Relaxed structures from a DFT study of these cases:
- a single Ir adatom on bare MgO(100)
- a 2-atom Ir cluster on bare MgO(100)
- a 3-atom Ir cluster on bare MgO(100)
- a 4-atom Ir cluster on bare MgO(100)
- a 5-atom Ir cluster on bare MgO(100)
- a 6-atom Ir cluster on bare MgO(100)

They can include metastable forms and reference structures, such as a clean host or a free molecule. Learned potentials proposed many of the starting structures, and made any amorphous part.

A slab (Ir5Mg48O48, net moment 3 μB), relaxed in r2SCAN+rVV10 with the first 32 atoms held:
101
Lattice="11.8655 0 0 0 11.8655 0 0 0 22.7" pbc="T T F"
O 1.465 1.476 2
O 4.431 1.476 2
O 7.398 1.476 2
O 10.364 1.476 2
Mg 2.948 2.96 2.04
Mg 5.915 2.96 2.04
Mg 8.881 2.96 2.04
Mg 11.847 2.96 2.04
O 1.465 4.443 2
O 4.431 4.443 2
O 7.398 4.443 2
O 10.364 4.443 2
Mg 2.948 5.926 2.04
Mg 5.915 5.926 2.04
Mg 8.881 5.926 2.04
Mg 11.847 5.926 2.04
O 1.465 7.409 2
O 4.431 7.409 2
O 7.398 7.409 2
O 10.364 7.409 2
Mg 2.948 8.892 2.04
Mg 5.915 8.892 2.04
Mg 8.881 8.892 2.04
Mg 11.847 8.892 2.04
O 1.465 10.376 2
O 4.431 10.376 2
O 7.398 10.376 2
O 10.364 10.376 2
Mg 2.948 11.859 2.04
Mg 5.915 11.859 2.04
Mg 8.881 11.859 2.04
Mg 11.847 11.859 2.04
Mg 1.46 1.492 4.114
Mg 4.431 1.485 4.121
Mg 7.403 1.492 4.115
Mg 10.364 1.481 4.119
O 2.941 2.964 4.115
O 5.921 2.964 4.115
O 8.886 2.967 4.112
O 11.842 2.967 4.112
Mg 1.468 4.436 4.122
Mg 4.431 4.429 4.12
Mg 7.395 4.437 4.122
Mg 10.364 4.444 4.115
O 2.945 5.929 4.115
O 5.918 5.93 4.115
O 8.882 5.927 4.116
O 11.846 5.927 4.116
Mg 1.456 7.399 4.113
Mg 4.431 7.398 4.126
Mg 7.407 7.399 4.114
Mg 10.364 7.407 4.119
O 2.964 8.902 4.143
O 5.899 8.902 4.142
O 8.878 8.891 4.118
O 11.85 8.891 4.118
Mg 1.465 10.38 4.131
Mg 4.431 10.379 4.073
Mg 7.398 10.38 4.131
Mg 10.364 10.378 4.114
O 2.958 11.835 4.145
O 5.904 11.835 4.145
O 8.881 11.858 4.115
O 11.847 11.857 4.115
O 4.431 1.468 6.135
Mg 8.898 0 6.2
Mg 11.83 0 6.2
Mg 2.849 0.109 6.248
Mg 6.013 0.108 6.247
O 1.418 1.5 6.199
O 7.444 1.5 6.199
O 10.364 1.479 6.231
Mg 8.886 2.967 6.201
Mg 11.842 2.967 6.201
O 10.364 4.447 6.233
O 1.458 4.453 6.239
O 4.431 4.463 6.221
O 7.404 4.453 6.238
Mg 2.947 5.906 6.195
Mg 5.916 5.906 6.195
Mg 8.887 5.923 6.201
Mg 11.841 5.923 6.201
O 1.449 7.395 6.233
O 4.431 7.387 6.231
O 7.414 7.395 6.234
O 10.364 7.413 6.234
Mg 2.881 8.81 6.214
Mg 5.982 8.811 6.214
Mg 8.894 8.895 6.2
Mg 11.835 8.895 6.2
O 1.47 10.372 6.231
O 7.393 10.372 6.231
O 10.364 10.377 6.23
Mg 2.957 2.965 6.27
Mg 5.907 2.966 6.269
O 4.432 10.196 6.462
Ir 4.431 10.964 8.247
Ir 3.244 3.024 9.171
Ir 5.603 3.029 9.172
Ir 3.165 0.741 9.38
Ir 5.688 0.746 9.383

A slab (Ir5Mg48O48, net moment 3 μB), relaxed in r2SCAN+rVV10 with the first 32 atoms held:
101
Lattice="11.8655 0 0 0 11.8655 0 0 0 22.7" pbc="T T F"
O 1.465 1.476 2
O 4.431 1.476 2
O 7.398 1.476 2
O 10.364 1.476 2
Mg 2.948 2.96 2.04
Mg 5.915 2.96 2.04
Mg 8.881 2.96 2.04
Mg 11.847 2.96 2.04
O 1.465 4.443 2
O 4.431 4.443 2
O 7.398 4.443 2
O 10.364 4.443 2
Mg 2.948 5.926 2.04
Mg 5.915 5.926 2.04
Mg 8.881 5.926 2.04
Mg 11.847 5.926 2.04
O 1.465 7.409 2
O 4.431 7.409 2
O 7.398 7.409 2
O 10.364 7.409 2
Mg 2.948 8.892 2.04
Mg 5.915 8.892 2.04
Mg 8.881 8.892 2.04
Mg 11.847 8.892 2.04
O 1.465 10.376 2
O 4.431 10.376 2
O 7.398 10.376 2
O 10.364 10.376 2
Mg 2.948 11.859 2.04
Mg 5.915 11.859 2.04
Mg 8.881 11.859 2.04
Mg 11.847 11.859 2.04
O 2.953 0.002 4.107
Mg 1.464 1.476 4.127
Mg 4.425 1.476 4.119
Mg 7.394 1.483 4.117
Mg 10.369 1.477 4.129
O 2.949 2.963 4.118
O 5.915 2.964 4.12
O 8.878 2.956 4.119
O 11.845 2.954 4.118
Mg 1.459 4.44 4.121
Mg 4.428 4.444 4.138
Mg 7.4 4.44 4.124
Mg 10.371 4.444 4.121
O 2.981 5.934 4.134
O 8.872 5.923 4.117
O 11.845 5.914 4.102
Mg 1.466 7.404 4.092
Mg 4.427 7.407 4.068
Mg 7.401 7.404 4.142
Mg 10.371 7.404 4.126
O 2.98 8.881 4.126
O 8.889 8.909 4.149
O 11.82 8.911 4.114
Mg 1.45 10.392 4.101
Mg 4.43 10.379 4.123
Mg 7.403 10.373 4.137
Mg 10.371 10.374 4.082
O 8.893 11.842 4.145
O 5.926 11.858 4.115
O 11.817 11.86 4.128
O 5.899 5.945 4.157
O 5.906 8.866 4.155
O 1.48 7.401 6.066
O 1.425 10.427 6.1
Mg 5.902 0.004 6.2
Mg 8.829 0.056 6.216
O 1.472 1.493 6.241
O 4.431 1.473 6.234
O 7.384 1.486 6.234
O 10.353 1.476 6.239
Mg 2.946 2.951 6.21
Mg 5.907 2.95 6.208
Mg 8.887 2.969 6.208
Mg 11.844 2.968 6.21
O 1.453 4.42 6.22
O 4.43 4.439 6.244
O 7.41 4.429 6.244
O 10.365 4.439 6.235
Mg 8.906 5.914 6.207
Mg 11.859 5.932 6.244
O 7.402 7.397 6.247
O 10.363 7.396 6.198
Mg 0.042 8.809 6.24
Mg 2.839 9.005 6.234
O 4.461 10.377 6.193
Mg 2.945 11.857 6.229
Mg 0.029 0.041 6.279
Mg 2.866 5.876 6.253
Mg 5.969 5.866 6.265
Mg 8.864 8.829 6.267
Mg 5.961 8.935 6.254
O 7.415 10.386 6.255
O 10.324 10.389 6.433
O 4.542 7.349 6.597
Ir 3.638 7.662 8.372
Ir 10.685 10.201 8.406
Ir 0.711 9.077 9.009
Ir 2.898 9.833 8.966
Ir 1.534 6.897 9.16

A slab (Ir5Mg48O48, net moment 5 μB), relaxed in r2SCAN+rVV10 with the first 32 atoms held:
101
Lattice="11.8655 0 0 0 11.8655 0 0 0 22.7" pbc="T T F"
O 1.465 1.476 2
O 4.431 1.476 2
O 7.398 1.476 2
O 10.364 1.476 2
Mg 2.948 2.96 2.04
Mg 5.915 2.96 2.04
Mg 8.881 2.96 2.04
Mg 11.847 2.96 2.04
O 1.465 4.443 2
O 4.431 4.443 2
O 7.398 4.443 2
O 10.364 4.443 2
Mg 2.948 5.926 2.04
Mg 5.915 5.926 2.04
Mg 8.881 5.926 2.04
Mg 11.847 5.926 2.04
O 1.465 7.409 2
O 4.431 7.409 2
O 7.398 7.409 2
O 10.364 7.409 2
Mg 2.948 8.892 2.04
Mg 5.915 8.892 2.04
Mg 8.881 8.892 2.04
Mg 11.847 8.892 2.04
O 1.465 10.376 2
O 4.431 10.376 2
O 7.398 10.376 2
O 10.364 10.376 2
Mg 2.948 11.859 2.04
Mg 5.915 11.859 2.04
Mg 8.881 11.859 2.04
Mg 11.847 11.859 2.04
Mg 1.469 1.473 4.115
Mg 4.428 1.473 4.115
Mg 7.395 1.473 4.124
Mg 10.367 1.473 4.124
O 2.948 2.957 4.115
O 5.912 2.957 4.118
O 8.881 2.969 4.137
O 11.85 2.957 4.119
Mg 1.468 4.44 4.124
Mg 4.428 4.44 4.124
Mg 7.383 4.428 4.109
Mg 10.379 4.428 4.109
O 2.948 5.926 4.116
O 5.924 5.926 4.137
O 11.838 5.926 4.137
Mg 1.468 7.412 4.124
Mg 4.428 7.412 4.124
Mg 7.383 7.424 4.109
Mg 10.379 7.424 4.109
O 2.948 8.896 4.115
O 5.912 8.895 4.119
O 8.881 8.883 4.137
O 11.85 8.895 4.119
Mg 1.469 10.379 4.115
Mg 4.428 10.379 4.115
Mg 7.395 10.379 4.124
Mg 10.367 10.379 4.124
O 2.948 11.859 4.115
O 5.911 11.859 4.116
O 8.881 11.859 4.116
O 11.85 11.859 4.116
O 8.881 5.926 4.158
O 1.473 1.468 6.232
O 4.423 1.468 6.232
O 7.389 1.461 6.227
O 10.372 1.461 6.227
Mg 0.023 2.919 6.221
Mg 5.874 2.919 6.221
Mg 2.948 2.957 6.206
O 1.481 4.434 6.227
O 4.416 4.434 6.227
O 7.337 4.382 6.214
O 10.425 4.382 6.214
Mg 2.948 5.926 6.209
Mg 8.881 5.926 6.186
O 1.481 7.418 6.227
O 4.416 7.418 6.227
O 7.337 7.47 6.213
O 10.425 7.47 6.214
Mg 0.023 8.933 6.221
Mg 2.948 8.895 6.207
Mg 5.874 8.933 6.221
O 1.473 10.384 6.232
O 4.423 10.384 6.232
O 7.389 10.391 6.227
O 10.372 10.391 6.227
Mg 2.948 11.859 6.204
Mg 5.912 11.859 6.206
Mg 8.881 11.859 6.209
Mg 11.85 11.859 6.206
Mg 8.881 2.882 6.261
Mg 0.06 5.926 6.261
Mg 5.837 5.926 6.261
Mg 8.881 8.97 6.261
Ir 7.672 4.717 8.372
Ir 10.091 4.716 8.372
Ir 7.671 7.136 8.372
Ir 10.09 7.135 8.372
Ir 8.881 5.926 10.235

A slab (Ir5Mg48O48, net moment 3 μB), relaxed in PBEsol with the first 32 atoms held:
101
Lattice="11.8655 0 0 0 11.8655 0 0 0 22.7" pbc="T T F"
O 1.465 1.476 2
O 4.431 1.476 2
O 7.398 1.476 2
O 10.364 1.476 2
Mg 2.948 2.96 2.04
Mg 5.915 2.96 2.04
Mg 8.881 2.96 2.04
Mg 11.847 2.96 2.04
O 1.465 4.443 2
O 4.431 4.443 2
O 7.398 4.443 2
O 10.364 4.443 2
Mg 2.948 5.926 2.04
Mg 5.915 5.926 2.04
Mg 8.881 5.926 2.04
Mg 11.847 5.926 2.04
O 1.465 7.409 2
O 4.431 7.409 2
O 7.398 7.409 2
O 10.364 7.409 2
Mg 2.948 8.892 2.04
Mg 5.915 8.892 2.04
Mg 8.881 8.892 2.04
Mg 11.847 8.892 2.04
O 1.465 10.376 2
O 4.431 10.376 2
O 7.398 10.376 2
O 10.364 10.376 2
Mg 2.948 11.859 2.04
Mg 5.915 11.859 2.04
Mg 8.881 11.859 2.04
Mg 11.847 11.859 2.04
Mg 1.461 1.493 4.134
Mg 4.431 1.487 4.145
Mg 7.402 1.493 4.134
Mg 10.364 1.482 4.133
O 2.94 2.963 4.131
O 5.922 2.963 4.131
O 8.888 2.967 4.124
O 11.841 2.967 4.124
Mg 1.468 4.435 4.138
Mg 4.431 4.427 4.136
Mg 7.395 4.435 4.138
Mg 10.364 4.444 4.128
O 2.943 5.931 4.129
O 5.92 5.931 4.129
O 8.883 5.928 4.129
O 11.845 5.928 4.129
Mg 1.456 7.398 4.128
Mg 4.431 7.396 4.145
Mg 7.407 7.399 4.128
Mg 10.364 7.407 4.133
O 8.877 8.892 4.133
O 11.851 8.892 4.133
Mg 4.431 10.379 4.07
Mg 10.364 10.379 4.128
O 8.881 11.857 4.129
O 11.848 11.857 4.129
O 2.967 8.905 4.166
O 5.896 8.905 4.165
Mg 1.466 10.381 4.152
Mg 7.397 10.381 4.152
O 2.962 11.829 4.173
O 5.901 11.829 4.173
Mg 8.901 0.002 6.228
Mg 11.827 0.002 6.228
O 1.407 1.505 6.23
O 4.431 1.468 6.162
O 7.456 1.505 6.23
Mg 8.889 2.97 6.229
Mg 11.839 2.971 6.229
O 4.431 4.469 6.247
Mg 2.943 5.902 6.225
Mg 5.92 5.902 6.225
Mg 8.89 5.923 6.229
Mg 11.838 5.923 6.228
Mg 8.896 8.895 6.228
Mg 11.832 8.895 6.228
Mg 2.838 0.123 6.307
Mg 6.025 0.123 6.307
O 10.364 1.48 6.262
Mg 2.954 2.969 6.325
Mg 5.909 2.969 6.325
O 10.364 4.449 6.265
O 1.451 4.457 6.267
O 7.411 4.457 6.267
O 1.443 7.391 6.268
O 4.431 7.382 6.259
O 7.42 7.391 6.268
O 10.364 7.414 6.266
Mg 2.869 8.799 6.251
Mg 5.994 8.799 6.252
O 1.47 10.371 6.266
O 7.392 10.371 6.266
O 10.364 10.377 6.263
O 4.431 10.115 6.637
Ir 4.431 11.007 8.313
Ir 3.251 3.146 9.168
Ir 5.61 3.146 9.168
Ir 3.185 0.871 9.311
Ir 5.679 0.87 9.31

A slab (Ir5Mg48O48, net moment 3 μB), relaxed in rev-vdW-DF2 with the first 32 atoms held:
101
Lattice="11.8655 0 0 0 11.8655 0 0 0 22.7" pbc="T T F"
O 1.465 1.476 2
O 4.431 1.476 2
O 7.398 1.476 2
O 10.364 1.476 2
Mg 2.948 2.96 2.04
Mg 5.915 2.96 2.04
Mg 8.881 2.96 2.04
Mg 11.847 2.96 2.04
O 1.465 4.443 2
O 4.431 4.443 2
O 7.398 4.443 2
O 10.364 4.443 2
Mg 2.948 5.926 2.04
Mg 5.915 5.926 2.04
Mg 8.881 5.926 2.04
Mg 11.847 5.926 2.04
O 1.465 7.409 2
O 4.431 7.409 2
O 7.398 7.409 2
O 10.364 7.409 2
Mg 2.948 8.892 2.04
Mg 5.915 8.892 2.04
Mg 8.881 8.892 2.04
Mg 11.847 8.892 2.04
O 1.465 10.376 2
O 4.431 10.376 2
O 7.398 10.376 2
O 10.364 10.376 2
Mg 2.948 11.859 2.04
Mg 5.915 11.859 2.04
Mg 8.881 11.859 2.04
Mg 11.847 11.859 2.04
Mg 10.364 1.482 4.149
O 2.941 2.963 4.145
O 5.922 2.963 4.145
O 8.887 2.966 4.142
O 11.841 2.966 4.142
Mg 10.364 4.443 4.145
O 2.944 5.931 4.146
O 5.919 5.931 4.145
O 8.883 5.928 4.147
O 11.845 5.928 4.147
Mg 1.456 7.399 4.145
Mg 7.407 7.399 4.145
Mg 4.431 10.38 4.081
Mg 10.364 10.379 4.145
O 8.88 11.857 4.146
O 11.848 11.857 4.146
Mg 1.462 1.492 4.152
Mg 4.431 1.488 4.165
Mg 7.4 1.492 4.152
Mg 1.468 4.435 4.154
Mg 4.431 4.427 4.153
Mg 7.395 4.435 4.154
Mg 4.431 7.396 4.16
Mg 10.364 7.407 4.15
O 2.967 8.906 4.183
O 5.895 8.905 4.183
O 8.877 8.892 4.151
O 11.851 8.892 4.151
Mg 1.465 10.381 4.167
Mg 7.398 10.381 4.167
O 2.962 11.83 4.186
O 5.901 11.83 4.186
O 4.431 1.463 6.198
Mg 8.899 0.001 6.266
Mg 11.829 0.001 6.266
Mg 2.848 0.111 6.333
Mg 6.015 0.111 6.332
O 1.416 1.502 6.26
O 7.447 1.502 6.261
O 10.364 1.48 6.293
Mg 8.888 2.969 6.265
Mg 11.841 2.969 6.265
O 10.364 4.448 6.295
O 1.454 4.455 6.296
O 4.431 4.464 6.274
O 7.409 4.455 6.296
Mg 2.944 5.904 6.259
Mg 5.919 5.904 6.259
Mg 8.889 5.922 6.266
Mg 11.84 5.922 6.266
O 1.446 7.393 6.298
O 4.431 7.388 6.29
O 7.417 7.393 6.298
O 10.364 7.413 6.296
Mg 2.875 8.806 6.284
Mg 5.988 8.806 6.284
Mg 8.895 8.895 6.267
Mg 11.833 8.895 6.267
O 1.473 10.373 6.295
O 7.39 10.373 6.295
O 10.364 10.377 6.294
Mg 2.954 2.968 6.36
Mg 5.909 2.968 6.361
O 4.431 10.16 6.645
Ir 4.431 10.991 8.382
Ir 3.242 3.131 9.258
Ir 5.62 3.13 9.258
Ir 3.171 0.839 9.423
Ir 5.693 0.839 9.423

A slab (Ir5Mg48O48, net moment 3 μB), relaxed in PBEsol with the first 32 atoms held:
101
Lattice="11.8655 0 0 0 11.8655 0 0 0 22.7" pbc="T T F"
O 1.465 1.476 2
O 4.431 1.476 2
O 7.398 1.476 2
O 10.364 1.476 2
Mg 2.948 2.96 2.04
Mg 5.915 2.96 2.04
Mg 8.881 2.96 2.04
Mg 11.847 2.96 2.04
O 1.465 4.443 2
O 4.431 4.443 2
O 7.398 4.443 2
O 10.364 4.443 2
Mg 2.948 5.926 2.04
Mg 5.915 5.926 2.04
Mg 8.881 5.926 2.04
Mg 11.847 5.926 2.04
O 1.465 7.409 2
O 4.431 7.409 2
O 7.398 7.409 2
O 10.364 7.409 2
Mg 2.948 8.892 2.04
Mg 5.915 8.892 2.04
Mg 8.881 8.892 2.04
Mg 11.847 8.892 2.04
O 1.465 10.376 2
O 4.431 10.376 2
O 7.398 10.376 2
O 10.364 10.376 2
Mg 2.948 11.859 2.04
Mg 5.915 11.859 2.04
Mg 8.881 11.859 2.04
Mg 11.847 11.859 2.04
Mg 1.469 1.474 4.13
Mg 4.427 1.474 4.13
Mg 7.393 1.473 4.138
Mg 10.369 1.473 4.138
O 2.948 2.954 4.125
O 5.913 2.957 4.133
O 11.848 2.957 4.134
Mg 1.468 4.441 4.14
Mg 4.428 4.441 4.14
Mg 7.378 4.429 4.12
Mg 10.384 4.429 4.12
O 2.948 5.926 4.125
Mg 1.468 7.411 4.14
Mg 4.428 7.411 4.14
Mg 7.378 7.423 4.12
Mg 10.384 7.423 4.12
O 2.948 8.898 4.125
O 5.913 8.895 4.133
O 11.848 8.895 4.134
Mg 1.469 10.378 4.13
Mg 4.427 10.378 4.13
Mg 7.393 10.379 4.138
Mg 10.369 10.379 4.139
O 2.948 11.859 4.127
O 5.912 11.859 4.129
O 8.881 11.859 4.131
O 11.85 11.859 4.129
O 8.881 2.972 4.151
O 5.927 5.926 4.154
O 8.881 5.926 4.169
O 11.835 5.926 4.154
O 8.881 8.88 4.151
Mg 2.948 2.956 6.229
O 1.486 4.431 6.248
O 4.41 4.432 6.248
O 7.339 4.378 6.246
O 10.422 4.378 6.247
Mg 2.948 5.926 6.232
Mg 8.881 5.926 6.191
O 1.486 7.42 6.248
O 4.41 7.42 6.248
O 7.339 7.474 6.246
O 10.422 7.473 6.246
Mg 2.948 8.896 6.229
Mg 2.948 11.859 6.229
Mg 5.909 11.859 6.231
Mg 8.881 11.859 6.235
Mg 11.853 11.859 6.231
O 1.474 1.467 6.261
O 4.422 1.467 6.261
O 7.389 1.461 6.259
O 10.373 1.461 6.259
Mg 0.029 2.921 6.26
Mg 5.867 2.921 6.26
Mg 8.881 2.877 6.275
Mg 0.077 5.926 6.315
Mg 5.819 5.926 6.315
Mg 0.029 8.931 6.261
Mg 5.867 8.931 6.26
Mg 8.881 8.975 6.275
O 1.474 10.385 6.261
O 4.422 10.385 6.261
O 7.389 10.391 6.259
O 10.373 10.391 6.259
Ir 7.669 4.752 8.373
Ir 10.09 4.753 8.373
Ir 7.671 7.101 8.373
Ir 10.092 7.103 8.373
Ir 8.88 5.928 10.249

A slab (Ir5Mg48O48, net moment 3 μB), relaxed in rev-vdW-DF2 with the first 32 atoms held:
101
Lattice="11.8655 0 0 0 11.8655 0 0 0 22.7" pbc="T T F"
O 1.465 1.476 2
O 4.431 1.476 2
O 7.398 1.476 2
O 10.364 1.476 2
Mg 2.948 2.96 2.04
Mg 5.915 2.96 2.04
Mg 8.881 2.96 2.04
Mg 11.847 2.96 2.04
O 1.465 4.443 2
O 4.431 4.443 2
O 7.398 4.443 2
O 10.364 4.443 2
Mg 2.948 5.926 2.04
Mg 5.915 5.926 2.04
Mg 8.881 5.926 2.04
Mg 11.847 5.926 2.04
O 1.465 7.409 2
O 4.431 7.409 2
O 7.398 7.409 2
O 10.364 7.409 2
Mg 2.948 8.892 2.04
Mg 5.915 8.892 2.04
Mg 8.881 8.892 2.04
Mg 11.847 8.892 2.04
O 1.465 10.376 2
O 4.431 10.376 2
O 7.398 10.376 2
O 10.364 10.376 2
Mg 2.948 11.859 2.04
Mg 5.915 11.859 2.04
Mg 8.881 11.859 2.04
Mg 11.847 11.859 2.04
Mg 1.469 1.474 4.146
Mg 4.428 1.474 4.146
O 2.948 2.955 4.142
Mg 7.38 4.43 4.137
Mg 10.382 4.43 4.137
O 2.948 5.926 4.141
Mg 7.38 7.422 4.137
Mg 10.382 7.422 4.137
O 2.948 8.897 4.142
Mg 1.468 10.378 4.146
Mg 4.428 10.378 4.146
O 2.948 11.859 4.144
O 5.912 11.859 4.146
O 8.881 11.859 4.148
O 11.85 11.859 4.146
Mg 7.393 1.473 4.154
Mg 10.369 1.473 4.154
O 5.914 2.958 4.15
O 8.881 2.971 4.167
O 11.848 2.958 4.15
Mg 1.469 4.441 4.155
Mg 4.428 4.441 4.155
O 5.927 5.926 4.169
O 8.881 5.926 4.188
O 11.835 5.926 4.169
Mg 1.469 7.411 4.155
Mg 4.428 7.411 4.155
O 5.914 8.895 4.15
O 8.881 8.88 4.167
O 11.848 8.894 4.15
Mg 7.393 10.379 4.155
Mg 10.369 10.379 4.155
Mg 8.881 5.926 6.231
O 1.473 1.468 6.291
O 4.423 1.468 6.291
O 7.39 1.464 6.288
O 10.372 1.463 6.288
Mg 0.026 2.924 6.293
Mg 5.87 2.924 6.294
Mg 8.881 2.883 6.309
Mg 2.948 2.957 6.267
O 1.483 4.433 6.276
O 4.413 4.433 6.276
O 7.347 4.388 6.28
O 10.415 4.388 6.281
Mg 0.07 5.926 6.343
Mg 2.948 5.926 6.268
Mg 5.826 5.926 6.343
O 1.483 7.419 6.276
O 4.413 7.419 6.276
O 7.347 7.464 6.28
O 10.415 7.464 6.28
Mg 0.026 8.928 6.294
Mg 2.948 8.895 6.267
Mg 5.87 8.928 6.293
Mg 8.881 8.969 6.309
O 1.473 10.384 6.291
O 4.423 10.384 6.291
O 7.39 10.389 6.288
O 10.372 10.389 6.288
Mg 2.948 11.859 6.267
Mg 5.91 11.859 6.269
Mg 8.881 11.859 6.272
Mg 11.852 11.859 6.269
Ir 7.659 4.742 8.452
Ir 10.099 4.744 8.452
Ir 7.661 7.111 8.451
Ir 10.101 7.112 8.452
Ir 8.88 5.927 10.343

A slab (Ir6Mg48O48, net moment 2 μB), relaxed in r2SCAN+rVV10 with the first 32 atoms held:
102
Lattice="11.8655 0 0 0 11.8655 0 0 0 22.7" pbc="T T F"
O 1.465 1.476 2
O 4.431 1.476 2
O 7.398 1.476 2
O 10.364 1.476 2
Mg 2.948 2.96 2.04
Mg 5.915 2.96 2.04
Mg 8.881 2.96 2.04
Mg 11.847 2.96 2.04
O 1.465 4.443 2
O 4.431 4.443 2
O 7.398 4.443 2
O 10.364 4.443 2
Mg 2.948 5.926 2.04
Mg 5.915 5.926 2.04
Mg 8.881 5.926 2.04
Mg 11.847 5.926 2.04
O 1.465 7.409 2
O 4.431 7.409 2
O 7.398 7.409 2
O 10.364 7.409 2
Mg 2.948 8.892 2.04
Mg 5.915 8.892 2.04
Mg 8.881 8.892 2.04
Mg 11.847 8.892 2.04
O 1.465 10.376 2
O 4.431 10.376 2
O 7.398 10.376 2
O 10.364 10.376 2
Mg 2.948 11.859 2.04
Mg 5.915 11.859 2.04
Mg 8.881 11.859 2.04
Mg 11.847 11.859 2.04
O 2.941 0.015 4.133
O 8.873 0.004 4.103
O 11.856 0.021 4.133
Mg 1.461 1.466 4.077
Mg 4.432 1.47 4.124
Mg 7.395 1.475 4.111
Mg 10.364 1.472 4.134
O 2.929 2.949 4.14
O 5.911 2.963 4.112
O 8.882 2.963 4.115
O 11.861 2.952 4.144
Mg 1.465 4.443 4.139
Mg 4.442 4.444 4.117
Mg 7.398 4.443 4.117
Mg 10.354 4.441 4.117
O 0 5.936 4.14
O 2.934 5.934 4.144
O 5.913 5.923 4.116
O 8.884 5.922 4.112
Mg 1.469 7.42 4.078
Mg 4.431 7.414 4.135
Mg 7.401 7.41 4.112
Mg 10.363 7.416 4.124
O 2.939 8.864 4.133
O 5.923 8.882 4.103
O 8.88 8.889 4.108
O 11.854 8.87 4.133
Mg 1.465 10.376 4.12
Mg 4.44 10.364 4.106
Mg 7.398 10.376 4.117
Mg 10.356 10.387 4.107
O 5.916 11.862 4.108
O 4.494 10.345 6.149
O 1.465 10.376 6.1
O 10.302 10.406 6.149
Mg 8.863 0.001 6.192
O 4.428 1.493 6.21
O 7.39 1.479 6.224
O 10.352 1.49 6.234
Mg 2.99 3.002 6.215
Mg 5.926 2.955 6.198
Mg 8.864 2.955 6.202
Mg 11.786 3.002 6.239
O 1.465 4.443 6.234
O 4.451 4.439 6.233
O 7.398 4.443 6.228
O 10.345 4.447 6.233
Mg 3.009 5.883 6.239
Mg 5.932 5.93 6.202
Mg 8.87 5.93 6.198
Mg 11.805 5.884 6.214
O 4.443 7.396 6.234
O 7.405 7.407 6.224
O 10.367 7.393 6.21
Mg 5.933 8.885 6.192
Mg 8.873 8.899 6.205
O 7.398 10.376 6.226
Mg 5.923 11.852 6.204
Mg 2.998 8.943 6.302
Mg 11.764 8.997 6.257
Mg 3.032 11.755 6.256
Mg 11.798 11.808 6.302
O 1.414 1.579 6.484
O 1.516 7.307 6.483
Ir 1.815 1.015 8.406
Ir 1.113 7.871 8.405
Ir 11.074 9.12 9.017
Ir 3.72 11.63 9.016
Ir 2.434 9.694 9.125
Ir 0.499 11.054 9.124

A slab (Ir6Mg48O48, net moment 2 μB), relaxed in r2SCAN+rVV10 with the first 32 atoms held:
102
Lattice="11.8655 0 0 0 11.8655 0 0 0 22.7" pbc="T T F"
O 1.465 1.476 2
O 4.431 1.476 2
O 7.398 1.476 2
O 10.364 1.476 2
Mg 2.948 2.96 2.04
Mg 5.915 2.96 2.04
Mg 8.881 2.96 2.04
Mg 11.847 2.96 2.04
O 1.465 4.443 2
O 4.431 4.443 2
O 7.398 4.443 2
O 10.364 4.443 2
Mg 2.948 5.926 2.04
Mg 5.915 5.926 2.04
Mg 8.881 5.926 2.04
Mg 11.847 5.926 2.04
O 1.465 7.409 2
O 4.431 7.409 2
O 7.398 7.409 2
O 10.364 7.409 2
Mg 2.948 8.892 2.04
Mg 5.915 8.892 2.04
Mg 8.881 8.892 2.04
Mg 11.847 8.892 2.04
O 1.465 10.376 2
O 4.431 10.376 2
O 7.398 10.376 2
O 10.364 10.376 2
Mg 2.948 11.859 2.04
Mg 5.915 11.859 2.04
Mg 8.881 11.859 2.04
Mg 11.847 11.859 2.04
Mg 1.465 1.499 4.119
Mg 4.444 1.503 4.116
Mg 7.39 1.488 4.129
Mg 10.355 1.486 4.118
O 2.942 2.965 4.112
O 5.924 2.965 4.114
O 8.882 2.961 4.114
O 11.836 2.964 4.106
Mg 1.471 4.434 4.121
Mg 4.434 4.426 4.128
Mg 7.39 4.431 4.127
Mg 10.359 4.441 4.116
O 2.945 5.94 4.116
O 5.919 5.931 4.113
O 8.883 5.925 4.113
O 11.843 5.933 4.114
Mg 1.453 7.394 4.118
Mg 4.443 7.39 4.115
Mg 7.408 7.395 4.11
Mg 10.356 7.4 4.117
O 5.907 8.892 4.124
O 8.885 8.889 4.116
O 11.864 8.906 4.142
Mg 1.461 10.385 4.085
Mg 4.444 10.382 4.096
Mg 7.4 10.383 4.124
Mg 10.359 10.379 4.125
O 5.908 11.84 4.132
O 11.857 11.84 4.134
O 8.885 11.858 4.115
O 2.942 8.914 4.154
O 2.942 11.821 4.16
O 4.446 1.489 6.118
Mg 11.785 0.051 6.219
Mg 2.966 0.172 6.24
O 1.414 1.491 6.164
O 7.427 1.478 6.22
O 10.351 1.486 6.231
Mg 8.873 2.963 6.207
Mg 11.842 2.975 6.197
O 7.406 4.449 6.235
O 10.361 4.444 6.23
O 1.445 4.462 6.218
O 4.435 4.479 6.204
Mg 2.947 5.892 6.207
Mg 5.922 5.902 6.204
Mg 8.879 5.913 6.202
Mg 11.838 5.91 6.201
O 1.45 7.405 6.236
O 4.442 7.4 6.232
O 7.416 7.393 6.222
O 10.353 7.4 6.234
Mg 2.946 8.758 6.189
Mg 5.999 8.827 6.192
Mg 11.777 8.843 6.224
Mg 8.88 8.893 6.204
O 7.407 10.367 6.223
O 10.362 10.375 6.236
Mg 8.877 11.862 6.205
Mg 5.97 0.059 6.269
Mg 2.956 2.992 6.326
Mg 5.901 2.962 6.319
O 4.488 10.303 6.289
O 1.39 10.343 6.406
Ir 4.418 10.15 8.304
Ir 2.032 10.583 8.322
Ir 2.584 0.916 9.013
Ir 4.841 0.443 9.115
Ir 5.359 2.702 9.236
Ir 3.07 3.2 9.159
